Relaxed structures from a DFT study of F on O's site in a stack of monoclinic HfO2(010) between TiN(001) electrodes

They can include metastable forms and reference structures, such as a clean host or a free molecule. Learned potentials proposed many of the starting structures, and made any amorphous part.

A periodic cell (FHf56N60O111Ti60), relaxed in r2SCAN:
288
Lattice="10.59 0 0 3.6134 10.0883 0 0.1023 0.1834 29.9502" pbc="T T T"
Ti 3.293 1.374 0.036
Ti 8.026 4.89 0.035
N 5.957 5.293 0.022
Ti 3.889 5.792 0.007
N 12.418 6.147 0.025
Ti 10.396 6.572 0.001
Ti 6.276 7.401 0.028
Ti 8.649 9.089 0.021
N 6.575 9.468 0.019
N 9.413 0.237 0.066
Ti 7.371 0.651 0.061
N 5.308 1.08 0.069
Ti 9.698 2.35 0.078
Ti 5.705 3.166 0.063
Ti 1.476 4.107 0.071
N 10.708 8.657 0.066
Ti 4.476 9.83 0.073
Ti 12.694 8.241 0.165
N 7.377 0.672 2.144
N 3.266 1.5 2.093
Ti 1.21 1.92 2.097
N 9.745 2.362 2.121
Ti 7.694 2.786 2.126
N 5.638 3.191 2.117
Ti 3.582 3.622 2.069
N 1.523 4.026 2.116
Ti 10.066 4.473 2.115
N 8.005 4.879 2.107
Ti 5.952 5.298 2.114
N 3.895 5.71 2.103
Ti 12.421 6.115 2.141
N 10.37 6.558 2.13
Ti 8.314 6.975 2.114
N 6.269 7.382 2.105
Ti 4.223 7.793 2.089
N 12.736 8.235 2.133
N 8.622 9.07 2.134
Ti 6.583 9.478 2.129
N 4.512 9.906 2.119
Ti 9.428 0.271 2.157
Ti 5.315 1.077 2.158
Ti 10.657 8.651 2.17
N 9.433 0.252 4.241
N 5.323 1.093 4.245
Ti 3.265 1.517 4.215
N 1.214 1.929 4.203
Ti 9.747 2.358 4.221
N 7.691 2.778 4.237
Ti 5.632 3.205 4.215
N 3.581 3.608 4.221
Ti 1.527 4.037 4.218
N 10.059 4.458 4.249
Ti 8.006 4.88 4.247
N 5.949 5.289 4.233
Ti 3.899 5.702 4.244
Ti 6.261 7.382 4.244
N 4.207 7.807 4.213
N 6.571 9.492 4.239
Ti 4.511 9.907 4.218
Ti 7.384 0.677 4.264
N 12.429 6.133 4.253
Ti 10.368 6.558 4.277
N 8.318 6.975 4.251
Ti 12.737 8.235 4.253
N 10.681 8.662 4.274
Ti 8.632 9.061 4.261
Ti 9.448 0.26 6.337
Ti 5.325 1.11 6.331
N 3.268 1.51 6.327
Ti 1.224 1.945 6.29
N 9.748 2.355 6.328
Ti 7.677 2.788 6.344
N 1.529 4.032 6.339
N 3.893 5.703 6.347
N 6.261 7.383 6.336
Ti 4.21 7.8 6.328
N 12.745 8.242 6.341
N 4.518 9.914 6.317
N 7.386 0.683 6.37
N 5.628 3.196 6.385
Ti 3.577 3.597 6.352
Ti 10.063 4.456 6.402
N 7.998 4.872 6.358
Ti 5.941 5.279 6.357
Ti 12.427 6.132 6.383
N 10.377 6.559 6.36
Ti 8.327 6.97 6.405
Ti 10.674 8.664 6.404
N 8.63 9.088 6.355
Ti 6.576 9.493 6.364
Ti 7.394 0.804 8.424
Ti 3.247 1.527 8.394
N 1.222 1.936 8.361
Ti 9.795 2.295 8.381
Ti 1.551 3.981 8.394
Ti 7.924 4.777 8.408
Ti 3.914 5.695 8.406
Ti 10.424 6.546 8.391
Ti 6.186 7.367 8.385
N 4.21 7.809 8.413
Ti 12.829 8.297 8.379
Ti 8.615 9.195 8.376
Ti 4.516 9.933 8.368
N 9.465 0.262 8.505
N 5.325 1.104 8.466
N 7.68 2.785 8.463
N 3.544 3.589 8.51
N 8.346 6.976 8.547
N 6.574 9.476 8.544
Ti 5.584 3.147 8.558
N 10.052 4.449 8.58
N 5.937 5.277 8.573
N 12.445 6.168 8.571
N 10.671 8.696 8.568
O 3.13 1.383 10.478
O 9.96 2.274 10.496
O 6.374 7.342 10.496
O 4.514 9.885 10.464
O 7.71 0.661 10.567
O 5.274 3.325 10.629
O 12.1 4.234 10.599
O 7.972 4.946 10.602
O 3.862 5.592 10.551
O 12.653 8.36 10.571
Hf 10.002 4.189 10.735
O 10.448 6.578 10.704
Hf 8.338 6.935 10.659
Hf 10.653 8.966 10.706
Hf 12.627 6.314 10.821
O 8.584 9.011 10.758
Hf 6.428 9.514 10.751
Hf 9.708 0.347 11.116
Hf 3.31 3.153 11.267
Hf 5.781 5.223 11.252
O 5.499 6.621 12.674
O 9.733 4.203 12.802
O 4.269 4.304 12.789
O 11.027 9.028 12.817
O 6.273 9.351 12.824
O 9.435 1.395 12.908
O 4.151 1.729 12.886
O 6.843 4.185 12.864
O 12.62 6.198 12.851
O 8.566 6.799 12.866
O 3.365 9.054 12.866
O 1.893 3.208 12.978
Hf 5.493 2.971 13.841
Hf 4.821 7.98 13.793
Hf 10.753 2.787 13.881
Hf 9.936 7.807 13.979
Hf 2.836 4.929 14.097
Hf 8.238 5.027 14.083
Hf 3.754 0.262 14.225
Hf 12.736 9.948 14.248
O 5.61 1.133 14.823
O 10.804 1.05 14.961
O 10.025 6.105 14.953
O 4.377 6.176 14.97
O 8.607 8.814 15.139
O 4.194 3.636 15.347
O 6.813 3.753 15.347
O 5.98 8.838 15.337
O 9.427 3.687 15.351
O 1.458 3.849 15.372
O 11.281 8.707 15.392
O 7.267 6.237 15.549
O 3.33 8.725 15.488
O 8.191 1.113 15.702
O 2.837 1.22 15.684
F 12.573 6.226 15.743
Hf 5.538 5.186 16.318
Hf 6.463 0.12 16.36
Hf 10.805 5.082 16.505
Hf 4.745 10.157 16.457
Hf 8.137 2.847 16.828
Hf 7.32 7.889 16.784
Hf 2.87 2.906 16.872
Hf 12.637 7.998 16.956
O 1.151 1.837 17.525
O 6.42 1.805 17.487
O 5.625 6.878 17.483
O 10.931 6.851 17.534
O 4.292 4.283 17.849
O 8.765 9.269 17.763
O 9.564 4.232 17.883
O 3.463 9.328 17.949
O 6.134 9.304 17.95
O 1.641 4.294 17.97
O 6.935 4.258 17.96
O 11.409 9.322 17.996
O 3.794 1.832 18.317
O 2.976 6.848 18.313
O 8.257 6.831 18.27
O 9.057 1.817 18.352
Hf 5.534 2.904 18.994
Hf 10.805 2.865 19.031
Hf 4.704 7.911 19.021
Hf 9.953 7.912 18.996
Hf 8.208 5.104 19.444
Hf 7.398 10.183 19.42
Hf 2.951 5.131 19.458
Hf 12.669 10.197 19.486
O 5.538 1.146 20.084
O 10.802 1.148 20.101
O 4.687 6.177 20.088
O 9.955 6.183 20.095
O 1.522 3.744 20.459
O 6.813 3.731 20.477
O 9.449 3.729 20.545
O 5.957 8.806 20.451
O 8.604 8.794 20.515
O 11.239 8.793 20.49
O 4.176 3.747 20.554
O 3.316 8.787 20.556
O 2.889 1.138 20.901
O 7.291 6.198 20.873
O 12.636 6.203 20.921
O 8.165 1.145 20.984
Hf 1.127 0.135 21.6
Hf 5.609 5.13 21.609
Hf 10.891 5.136 21.574
Hf 10.034 10.21 21.617
Hf 2.897 2.839 22.05
Hf 7.311 7.908 21.995
Hf 12.626 7.935 22.033
Hf 8.222 2.855 22.125
O 1.161 1.858 22.679
O 10.927 6.831 22.732
O 5.576 6.881 22.694
O 6.457 1.796 22.82
O 9.606 4.341 23.017
O 1.746 4.258 23.087
O 4.313 4.276 23.099
O 6.939 4.252 23.103
O 6.125 9.331 23.067
O 8.726 9.336 23.073
O 11.406 9.304 23.116
O 3.447 9.393 23.051
O 8.252 6.852 23.42
O 9.271 1.829 23.544
O 3.737 1.824 23.601
O 2.948 6.956 23.579
Hf 10.882 3.05 24.22
Hf 9.939 7.9 24.169
Hf 4.705 8.101 24.177
Hf 5.458 2.901 24.284
Hf 3 5.207 24.555
Hf 8.166 5.155 24.609
Hf 7.339 10.069 24.637
Hf 12.618 10.105 24.663
O 5.2 1.243 25.525
O 11.855 4.793 25.455
O 4.718 6.541 25.52
O 0.902 1.834 25.635
O 9.372 3.78 25.62
O 6.793 3.91 25.606
O 9.618 6.351 25.574
O 8.557 8.715 25.586
O 11.148 8.878 25.566
O 5.863 9.063 25.609
O 4.127 3.941 25.711
O 3.298 8.859 25.69
O 7.98 1.346 25.769
Hf 10.004 10.148 26.631
Hf 6.033 5.432 26.923
Hf 10.52 4.858 27.058
Hf 7.909 2.859 27.233
Hf 8.493 7.271 27.246
Hf 4.546 8.116 27.257
Hf 1.162 1.824 27.634
O 8.128 5.065 27.725
O 6.428 7.362 27.748
O 3.185 1.811 27.792
Hf 3.717 3.737 27.787
O 4.12 5.916 27.845
O 9.876 2.803 27.881
O 5.834 3.514 27.887
O 1.641 4.038 27.877
O 10.384 6.652 27.925
O 4.499 9.987 27.932
O 8.901 9.158 27.98
O 7.33 1.076 28.059
N 4.278 7.991 29.739
N 1.286 2.064 29.888
N 7.806 2.976 29.894
N 3.686 3.786 29.893
N 10.164 4.654 29.942
N 8.417 7.156 29.869

A periodic cell (FHf56N60O111Ti60), relaxed in r2SCAN:
288
Lattice="10.59 0 0 3.6134 10.0883 0 0.1023 0.1834 29.9502" pbc="T T T"
Ti 3.293 1.391 0.036
N 10.062 4.484 0
Ti 8.026 4.902 0.035
N 5.958 5.308 0.027
Ti 3.891 5.809 0.007
N 12.418 6.163 0.028
Ti 10.395 6.586 -0.002
Ti 6.279 7.415 0.03
Ti 8.649 9.104 0.017
N 6.576 9.483 0.021
N 9.414 0.253 0.069
Ti 7.371 0.669 0.06
N 5.307 1.095 0.071
Ti 9.699 2.367 0.079
Ti 5.705 3.183 0.064
Ti 1.477 4.123 0.073
N 10.709 8.672 0.069
Ti 4.477 9.842 0.075
Ti 12.695 8.257 0.169
N 7.377 0.692 2.144
N 3.266 1.519 2.095
Ti 1.211 1.94 2.1
N 9.745 2.382 2.124
Ti 7.694 2.806 2.129
N 5.638 3.21 2.119
Ti 3.582 3.641 2.075
N 1.523 4.046 2.119
Ti 10.067 4.492 2.119
N 8.006 4.898 2.111
Ti 5.952 5.316 2.115
N 3.895 5.729 2.107
Ti 12.42 6.134 2.142
N 10.371 6.577 2.133
Ti 8.316 6.993 2.117
N 6.27 7.401 2.107
Ti 4.223 7.811 2.096
N 12.737 8.253 2.137
N 8.623 9.089 2.134
Ti 6.584 9.497 2.131
N 4.512 9.925 2.12
Ti 9.428 0.289 2.158
Ti 5.315 1.097 2.159
Ti 10.657 8.669 2.174
N 9.434 0.276 4.242
N 5.323 1.117 4.245
Ti 3.265 1.54 4.217
N 1.215 1.953 4.205
Ti 9.747 2.383 4.226
N 7.691 2.802 4.239
Ti 5.633 3.229 4.218
N 3.582 3.632 4.224
Ti 1.526 4.062 4.222
N 5.95 5.312 4.238
Ti 3.899 5.726 4.247
Ti 6.262 7.405 4.247
N 4.208 7.83 4.218
N 6.572 9.515 4.239
Ti 4.512 9.931 4.22
Ti 7.385 0.702 4.265
N 10.059 4.482 4.255
Ti 8.008 4.904 4.252
N 12.43 6.157 4.263
Ti 10.368 6.579 4.284
N 8.318 6.998 4.256
Ti 12.737 8.256 4.255
N 10.681 8.686 4.275
Ti 8.632 9.084 4.264
Ti 9.447 0.285 6.337
Ti 5.326 1.137 6.33
N 3.268 1.538 6.327
Ti 1.226 1.975 6.291
N 9.749 2.384 6.329
Ti 7.679 2.817 6.346
N 1.531 4.06 6.346
N 6.263 7.41 6.339
Ti 4.21 7.825 6.33
N 12.745 8.271 6.34
N 4.519 9.942 6.316
N 7.386 0.713 6.366
N 5.629 3.224 6.386
Ti 3.578 3.628 6.354
Ti 10.067 4.487 6.41
N 8 4.901 6.365
Ti 5.941 5.308 6.365
N 3.894 5.732 6.353
Ti 12.427 6.162 6.403
N 10.377 6.587 6.368
Ti 8.33 6.997 6.41
Ti 10.675 8.693 6.402
N 8.63 9.114 6.356
Ti 6.577 9.519 6.361
Ti 7.39 0.841 8.418
Ti 3.251 1.557 8.392
N 1.225 1.966 8.364
Ti 9.793 2.327 8.381
Ti 1.556 3.99 8.4
Ti 7.923 4.817 8.417
Ti 3.941 5.727 8.413
Ti 10.393 6.59 8.402
Ti 6.2 7.398 8.39
N 4.212 7.845 8.409
Ti 12.832 8.345 8.378
Ti 8.607 9.217 8.376
Ti 4.524 9.967 8.364
N 9.467 0.297 8.502
N 5.325 1.133 8.463
N 7.68 2.82 8.464
Ti 5.582 3.181 8.55
N 3.546 3.626 8.51
N 6.573 9.506 8.539
N 10.056 4.483 8.595
N 5.941 5.304 8.582
N 12.448 6.202 8.593
N 8.346 7.009 8.579
N 10.671 8.733 8.565
O 7.706 0.717 10.541
O 3.128 1.398 10.468
O 9.952 2.299 10.492
O 6.364 7.379 10.501
O 4.512 9.916 10.462
O 5.244 3.353 10.641
O 12.11 4.257 10.623
O 7.971 4.984 10.624
O 3.894 5.728 10.61
O 12.645 8.398 10.556
Hf 9.999 4.204 10.749
Hf 12.615 6.339 10.7
O 10.447 6.643 10.714
Hf 8.326 6.976 10.736
O 8.576 9.05 10.731
Hf 10.637 9.031 10.697
Hf 6.422 9.536 10.76
Hf 9.702 0.358 11.098
Hf 3.308 3.13 11.315
Hf 5.799 5.222 11.279
O 9.751 4.228 12.812
O 4.241 4.375 12.793
O 5.817 6.567 12.784
O 11.138 9.081 12.77
O 6.319 9.339 12.812
O 9.499 1.365 12.887
O 4.127 1.755 12.889
O 6.865 4.106 12.86
O 8.803 6.806 12.858
O 3.423 8.954 12.879
O 1.885 3.262 13.002
O 12.251 6.259 12.993
Hf 10.615 7.329 13.666
Hf 5.479 2.97 13.844
Hf 4.916 7.933 13.797
Hf 10.725 2.784 13.899
Hf 2.79 4.887 14.122
Hf 8.204 5.079 14.1
Hf 12.779 9.913 14.236
Hf 3.816 0.197 14.253
O 5.645 1.144 14.778
O 4.336 6.177 14.921
O 10.805 1.048 14.973
O 9.92 6.101 15.08
O 4.122 3.657 15.326
O 9.368 3.652 15.324
O 11.33 8.575 15.284
O 5.982 8.822 15.32
O 8.576 8.883 15.305
O 1.417 3.827 15.39
O 6.76 3.757 15.36
O 7.211 6.238 15.528
O 3.36 8.715 15.505
O 8.178 1.032 15.668
O 2.854 1.194 15.677
F 12.552 6.186 15.731
Hf 5.509 5.195 16.315
Hf 10.053 10.089 16.284
Hf 10.768 5.053 16.549
Hf 4.755 10.132 16.452
Hf 8.092 2.772 16.8
Hf 7.374 7.9 16.763
Hf 2.859 2.866 16.879
Hf 12.652 7.97 16.947
O 6.385 1.739 17.44
O 1.146 1.806 17.528
O 5.62 6.863 17.472
O 10.964 6.809 17.568
O 4.284 4.248 17.838
O 8.793 9.25 17.847
O 9.541 4.179 17.887
O 6.154 9.282 17.932
O 6.922 4.211 17.951
O 1.632 4.257 17.983
O 3.475 9.3 17.958
O 11.419 9.283 17.951
O 8.276 6.787 18.242
O 3.784 1.804 18.326
O 9.042 1.777 18.335
O 2.993 6.81 18.292
Hf 10.793 2.832 19.032
Hf 5.536 2.857 18.963
Hf 4.716 7.881 19.006
Hf 9.962 7.881 18.996
Hf 8.196 5.071 19.43
Hf 7.413 10.144 19.415
Hf 2.95 5.1 19.453
Hf 12.666 10.164 19.469
O 5.54 1.121 20.087
O 10.791 1.119 20.099
O 9.938 6.149 20.102
O 4.682 6.152 20.086
O 5.963 8.78 20.44
O 1.514 3.715 20.465
O 4.172 3.72 20.546
O 6.807 3.7 20.47
O 9.441 3.698 20.542
O 8.613 8.762 20.539
O 11.245 8.771 20.474
O 3.317 8.759 20.554
O 2.889 1.109 20.901
O 7.283 6.173 20.861
O 12.629 6.179 20.911
O 8.165 1.117 20.979
Hf 5.605 5.1 21.593
Hf 10.884 5.113 21.568
Hf 4.742 10.197 21.589
Hf 10.034 10.187 21.612
Hf 2.895 2.812 22.038
Hf 7.31 7.88 21.99
Hf 12.629 7.911 22.024
Hf 8.217 2.829 22.115
O 1.159 1.83 22.678
O 10.929 6.808 22.731
O 5.575 6.853 22.69
O 6.456 1.773 22.821
O 9.603 4.319 23.015
O 3.448 9.372 23.048
O 1.745 4.231 23.088
O 6.938 4.229 23.1
O 4.312 4.253 23.092
O 6.128 9.306 23.062
O 8.729 9.32 23.082
O 11.409 9.28 23.109
O 8.257 6.833 23.416
O 9.271 1.809 23.542
O 3.737 1.806 23.601
O 2.951 6.936 23.575
Hf 10.88 3.028 24.211
Hf 9.943 7.885 24.164
Hf 4.709 8.079 24.164
Hf 5.459 2.886 24.277
Hf 2.995 5.186 24.541
Hf 8.168 5.137 24.599
Hf 7.345 10.052 24.627
Hf 12.618 10.087 24.654
O 5.201 1.232 25.525
O 11.853 4.788 25.453
O 4.729 6.532 25.519
O 0.911 1.834 25.64
O 9.37 3.768 25.62
O 6.791 3.903 25.606
O 9.617 6.338 25.574
O 8.562 8.702 25.59
O 11.149 8.867 25.562
O 5.862 9.051 25.605
O 4.126 3.936 25.712
O 3.3 8.847 25.687
O 7.987 1.333 25.772
Hf 10.009 10.142 26.628
Hf 6.034 5.434 26.917
Hf 10.52 4.861 27.048
Hf 7.91 2.859 27.225
Hf 8.494 7.27 27.24
Hf 4.557 8.126 27.237
Hf 1.163 1.831 27.635
O 8.13 5.066 27.727
O 6.433 7.364 27.749
O 3.185 1.823 27.805
Hf 3.716 3.75 27.785
O 4.122 5.931 27.848
O 9.877 2.81 27.885
O 5.834 3.522 27.891
O 1.641 4.048 27.881
O 10.383 6.654 27.926
O 4.501 9.992 27.933
O 8.902 9.16 27.983
O 7.324 1.083 28.06
N 4.28 8.005 29.754
N 1.286 2.079 29.894
N 7.806 2.989 29.899
N 3.686 3.804 29.896
N 8.418 7.168 29.877

A periodic cell (FHf56N60O111Ti60), relaxed in HSE06:
288
Lattice="10.59 0 0 3.6134 10.0883 0 0.1023 0.1834 29.9502" pbc="T T T"
N 10.059 4.476 0.009
Ti 3.903 5.821 0.033
N 12.412 6.149 0.048
Ti 10.39 6.57 0.015
Ti 8.656 9.082 0.05
N 6.575 9.472 0.045
N 9.412 0.234 0.097
Ti 7.365 0.652 0.078
N 5.301 1.077 0.093
Ti 3.299 1.354 0.065
Ti 9.676 2.347 0.115
Ti 5.721 3.173 0.1
Ti 12.056 4.13 0.109
Ti 8.034 4.895 0.07
N 5.954 5.295 0.06
Ti 6.268 7.399 0.067
N 10.709 8.653 0.097
Ti 4.472 9.803 0.099
Ti 12.691 8.238 0.207
N 7.377 0.67 2.15
N 3.267 1.497 2.099
Ti 1.218 1.924 2.116
N 9.746 2.362 2.133
Ti 7.691 2.791 2.131
N 5.635 3.191 2.126
Ti 3.578 3.628 2.081
N 1.523 4.022 2.129
Ti 10.073 4.475 2.118
N 8.004 4.878 2.123
Ti 5.953 5.297 2.138
N 3.896 5.706 2.116
N 10.371 6.557 2.14
Ti 8.311 6.974 2.133
N 6.273 7.378 2.127
Ti 4.231 7.787 2.073
N 8.618 9.069 2.146
N 4.509 9.907 2.129
Ti 9.422 0.277 2.176
Ti 5.308 1.073 2.179
Ti 12.416 6.1 2.156
N 12.734 8.235 2.152
Ti 10.643 8.643 2.187
Ti 6.596 9.472 2.151
N 9.434 0.249 4.234
N 5.324 1.09 4.24
Ti 3.257 1.52 4.213
N 1.214 1.925 4.2
Ti 9.747 2.352 4.209
N 7.694 2.773 4.237
Ti 5.641 3.217 4.2
N 3.583 3.604 4.215
Ti 1.521 4.043 4.197
N 10.06 4.453 4.248
N 5.949 5.286 4.229
N 4.207 7.804 4.217
N 6.571 9.491 4.237
Ti 4.493 9.892 4.224
Ti 7.405 0.682 4.28
Ti 8.011 4.872 4.257
Ti 3.902 5.704 4.261
N 12.431 6.13 4.251
Ti 10.369 6.547 4.301
N 8.317 6.971 4.251
Ti 6.249 7.367 4.254
Ti 12.743 8.233 4.255
N 10.681 8.661 4.27
Ti 8.64 9.047 4.257
Ti 9.447 0.255 6.314
Ti 5.323 1.099 6.3
N 3.268 1.506 6.313
Ti 1.235 1.953 6.258
N 9.751 2.351 6.311
Ti 7.676 2.783 6.332
Ti 3.574 3.597 6.33
N 1.533 4.024 6.319
N 8.001 4.869 6.342
Ti 5.944 5.277 6.336
N 3.892 5.701 6.33
N 10.377 6.556 6.337
N 6.263 7.375 6.322
Ti 4.213 7.784 6.325
N 12.745 8.239 6.325
N 8.633 9.083 6.333
Ti 6.596 9.48 6.349
N 4.523 9.91 6.303
N 7.388 0.675 6.354
N 5.629 3.192 6.369
Ti 10.076 4.46 6.403
Ti 12.417 6.122 6.369
Ti 8.335 6.971 6.39
Ti 10.657 8.653 6.392
N 1.228 1.937 8.331
Ti 9.81 2.272 8.349
Ti 10.43 6.529 8.349
Ti 6.169 7.366 8.349
Ti 12.86 8.311 8.343
Ti 8.611 9.207 8.343
Ti 4.52 9.937 8.334
Ti 7.402 0.817 8.381
N 5.33 1.093 8.437
Ti 3.254 1.533 8.364
N 7.683 2.778 8.444
Ti 1.558 3.95 8.366
Ti 7.905 4.746 8.37
Ti 3.926 5.668 8.367
N 4.211 7.803 8.403
N 9.466 0.255 8.477
Ti 5.572 3.142 8.529
N 3.54 3.583 8.482
N 5.939 5.273 8.541
N 12.446 6.161 8.542
N 8.355 6.968 8.518
N 10.672 8.685 8.537
N 6.579 9.47 8.52
N 10.053 4.439 8.557
O 3.137 1.379 10.448
O 4.52 9.887 10.431
O 7.723 0.648 10.533
O 9.959 2.265 10.458
O 3.863 5.576 10.518
O 6.382 7.335 10.465
O 12.653 8.353 10.542
O 5.27 3.327 10.598
O 12.102 4.221 10.569
O 7.974 4.941 10.575
Hf 8.342 6.924 10.612
Hf 10.002 4.177 10.702
O 10.449 6.572 10.668
O 8.587 8.996 10.715
Hf 10.657 8.96 10.666
Hf 6.432 9.51 10.722
Hf 12.63 6.304 10.78
Hf 9.714 0.341 11.09
Hf 5.775 5.221 11.233
Hf 3.315 3.143 11.255
O 5.486 6.627 12.645
O 9.727 4.191 12.784
O 4.27 4.298 12.772
O 12.628 6.18 12.812
O 8.579 6.796 12.847
O 11.006 9.014 12.785
O 6.281 9.356 12.806
O 9.464 1.389 12.886
O 4.157 1.733 12.876
O 6.835 4.189 12.857
O 3.365 9.049 12.863
O 1.891 3.214 12.968
Hf 5.49 2.978 13.84
Hf 4.829 7.98 13.778
Hf 10.753 2.795 13.873
Hf 9.935 7.812 13.968
Hf 2.836 4.932 14.074
Hf 8.242 5.036 14.063
Hf 3.748 0.269 14.218
Hf 12.751 9.961 14.243
O 5.592 1.143 14.828
O 10.016 6.111 14.948
O 10.79 1.063 14.967
O 4.377 6.183 14.954
O 8.606 8.824 15.128
O 4.189 3.651 15.338
O 9.424 3.699 15.341
O 6.808 3.764 15.341
O 5.982 8.851 15.328
O 1.458 3.861 15.365
O 11.285 8.723 15.376
O 7.259 6.244 15.54
O 3.333 8.742 15.488
O 8.176 1.125 15.685
O 2.824 1.229 15.673
F 12.566 6.237 15.727
Hf 5.536 5.196 16.31
Hf 6.464 0.127 16.354
Hf 10.803 5.089 16.499
Hf 4.747 10.165 16.456
Hf 8.134 2.852 16.822
Hf 7.318 7.891 16.779
Hf 2.868 2.91 16.868
Hf 12.637 8.001 16.95
O 1.16 1.839 17.531
O 6.43 1.805 17.492
O 5.628 6.881 17.481
O 10.935 6.856 17.53
O 4.292 4.28 17.846
O 8.767 9.265 17.758
O 9.566 4.232 17.878
O 3.465 9.325 17.95
O 6.134 9.301 17.948
O 1.64 4.292 17.968
O 6.936 4.253 17.96
O 11.411 9.32 17.991
O 3.803 1.834 18.31
O 9.066 1.82 18.343
O 8.262 6.833 18.265
O 2.981 6.851 18.308
Hf 5.532 2.905 18.994
Hf 10.801 2.868 19.032
Hf 4.701 7.912 19.023
Hf 9.95 7.913 18.995
Hf 8.207 5.109 19.443
Hf 7.397 10.191 19.422
Hf 2.95 5.137 19.459
Hf 12.67 10.204 19.485
O 5.527 1.151 20.093
O 10.791 1.155 20.11
O 4.678 6.182 20.097
O 9.947 6.188 20.099
O 6.809 3.742 20.481
O 9.445 3.739 20.546
O 1.518 3.755 20.464
O 5.954 8.816 20.453
O 8.6 8.803 20.515
O 11.236 8.806 20.489
O 4.172 3.757 20.558
O 3.312 8.797 20.556
O 2.877 1.145 20.899
O 7.283 6.202 20.872
O 12.625 6.207 20.919
O 8.158 1.151 20.985
Hf 1.126 0.14 21.605
Hf 5.609 5.132 21.616
Hf 10.888 5.141 21.581
Hf 10.035 10.216 21.622
Hf 7.308 7.905 21.999
Hf 12.624 7.934 22.037
Hf 2.893 2.841 22.058
Hf 8.223 2.854 22.137
O 1.168 1.856 22.695
O 10.933 6.832 22.741
O 5.586 6.879 22.706
O 6.466 1.797 22.833
O 9.61 4.328 23.022
O 6.94 4.249 23.116
O 1.746 4.254 23.104
O 4.315 4.27 23.109
O 6.124 9.328 23.071
O 8.726 9.329 23.078
O 11.404 9.299 23.12
O 3.445 9.386 23.052
O 8.261 6.851 23.425
O 3.747 1.824 23.605
O 9.275 1.828 23.564
O 2.957 6.952 23.579
Hf 10.884 3.05 24.24
Hf 9.936 7.9 24.179
Hf 4.701 8.104 24.186
Hf 5.458 2.901 24.3
Hf 3.004 5.21 24.567
Hf 8.167 5.161 24.626
Hf 7.346 10.067 24.636
Hf 12.609 10.105 24.673
O 5.198 1.239 25.536
O 11.866 4.811 25.479
O 4.701 6.561 25.548
O 9.38 3.791 25.638
O 6.803 3.9 25.625
O 9.614 6.357 25.593
O 8.564 8.724 25.6
O 11.143 8.885 25.572
O 5.868 9.065 25.612
O 0.925 1.878 25.675
O 4.143 3.962 25.733
O 3.305 8.877 25.694
O 7.985 1.336 25.805
Hf 10.001 10.147 26.65
Hf 6.031 5.429 26.931
Hf 10.525 4.858 27.075
Hf 7.908 2.862 27.264
Hf 8.488 7.268 27.261
Hf 4.562 8.127 27.265
Hf 1.163 1.833 27.682
O 8.122 5.064 27.749
O 3.185 1.825 27.846
Hf 3.715 3.751 27.828
O 6.428 7.358 27.768
O 9.875 2.811 27.909
O 5.832 3.527 27.915
O 1.639 4.041 27.908
O 4.132 5.919 27.875
O 10.373 6.648 27.952
O 8.91 9.147 28.005
O 4.507 9.988 27.959
O 7.317 1.079 28.086
N 4.273 7.994 29.76
N 1.283 2.063 29.92
N 7.805 2.975 29.911
N 3.684 3.792 29.922
N 8.419 7.153 29.905
